Relaxed structures: I41/a SrWO4(001) on Fm-3m SrO(100)

1 cell of SrWO4(001) on 2 of SrO(100), with [010] along [001]; the film is strained by −4.8% and −4.8% in the plane and +4.3% along its normal. The learned potential PET-MAD placed the film on the substrate, for up to three pairs of terminations. DFT then relaxed up to 6 Å on each side of the interface, with the rest of the substrate held and the rest of the film rigid, and the same atoms of each slab alone.

The interface (42 O, 21 Sr and 7 W atoms), relaxed in r2SCAN+rVV10:
70
Lattice="3.6408 3.6408 0 -3.6408 3.6408 0 0 0 51.2" pbc="T T F"
Sr 0 0 6.517
Sr 0 3.641 6.517
O -1.822 5.457 6.588
O 1.819 5.457 6.588
O -0.001 0.001 9.069
Sr -1.82 1.822 9.067
Sr 1.821 1.822 9.067
O -0.001 3.642 9.069
Sr 0 0 11.649
O -1.82 1.82 11.649
O 1.82 1.82 11.649
Sr 0 3.641 11.649
O 0 0 14.223
Sr -1.82 1.82 14.223
Sr 1.82 1.82 14.223
O 0 3.641 14.223
Sr 0 0 16.798
O -1.82 1.82 16.798
O 1.82 1.82 16.798
Sr 0 3.641 16.798
Sr 1.827 1.829 19.38
O -3.628 3.647 19.377
O -0.012 3.628 19.383
Sr 1.816 5.457 19.354
O 1.778 5.389 21.745
Sr -0.013 3.64 21.939
Sr 0.013 0.029 21.956
O -1.776 5.493 22.216
O -0.437 2.578 24.248
O 0.458 6.723 24.386
Sr 1.85 2.124 24.928
W -1.825 2.428 25.33
O 1.367 4.408 25.82
O -1.683 3.744 26.543
O 0.149 1.876 26.94
O -0.414 6.258 27.195
W 0.119 0.452 28.052
Sr 0.142 4.063 28.185
O 2.39 4.508 29.103
O -2.137 3.857 29.155
O 0.548 2.646 30.213
O -0.254 5.637 30.211
Sr -1.673 2.32 31.231
W 1.968 2.32 31.234
O 2.295 3.741 32.253
O -1.991 4.538 32.256
O -0.171 2.718 33.296
O 0.475 5.561 33.299
Sr 0.146 0.499 34.322
W 0.148 4.14 34.318
O 1.566 3.817 35.343
O -1.272 4.467 35.339
O -0.254 1.996 36.389
O 0.548 6.287 36.391
W -1.673 2.32 37.412
Sr 1.967 2.32 37.409
O -1.346 3.741 38.431
O 1.649 4.538 38.434
O 0.51 1.916 39.502
O -0.207 6.364 39.499
W 0.148 0.499 40.511
Sr 0.147 4.141 40.516
O -2.076 3.788 41.521
O 2.37 4.492 41.52
O 0.501 2.67 42.589
O -0.206 5.61 42.595
Sr -1.674 2.321 43.603
W 1.966 2.319 43.556
O 2.266 3.721 44.582
O -1.982 4.559 44.582

The strained slab of I41/a SrWO4(001) alone (28 O, 7 Sr and 7 W atoms), relaxed in r2SCAN+rVV10:
42
Lattice="3.6408 3.6408 0 -3.6408 3.6408 0 0 0 33.6" pbc="T T F"
O -0.316 2.054 6.564
O 0.535 6.274 6.572
Sr 1.932 2.302 7.531
W -1.712 2.321 7.606
O 1.59 4.472 8.544
O -1.387 3.784 8.59
O 0.443 1.917 9.59
O -0.23 6.341 9.601
W 0.123 0.488 10.602
Sr 0.126 4.129 10.625
O -2.103 3.782 11.62
O 2.355 4.482 11.623
O 0.528 2.636 12.694
O -0.274 5.627 12.692
Sr -1.694 2.31 13.712
W 1.948 2.31 13.715
O 2.275 3.731 14.734
O -2.011 4.529 14.737
O -0.191 2.708 15.777
O 0.455 5.552 15.78
Sr 0.126 0.489 16.804
W 0.128 4.13 16.799
O 1.546 3.807 17.825
O -1.292 4.457 17.82
O -0.274 1.986 18.87
O 0.528 6.277 18.872
W -1.693 2.31 19.893
Sr 1.947 2.31 19.89
O -1.366 3.731 20.912
O 1.629 4.529 20.915
O 0.49 1.906 21.983
O -0.227 6.355 21.98
W 0.128 0.489 22.992
Sr 0.127 4.131 22.998
O -2.096 3.778 24.003
O 2.35 4.482 24.001
O 0.48 2.66 25.07
O -0.226 5.6 25.076
W 1.945 2.309 26.038
Sr -1.694 2.312 26.084
O 2.246 3.711 27.063
O -2.002 4.549 27.063
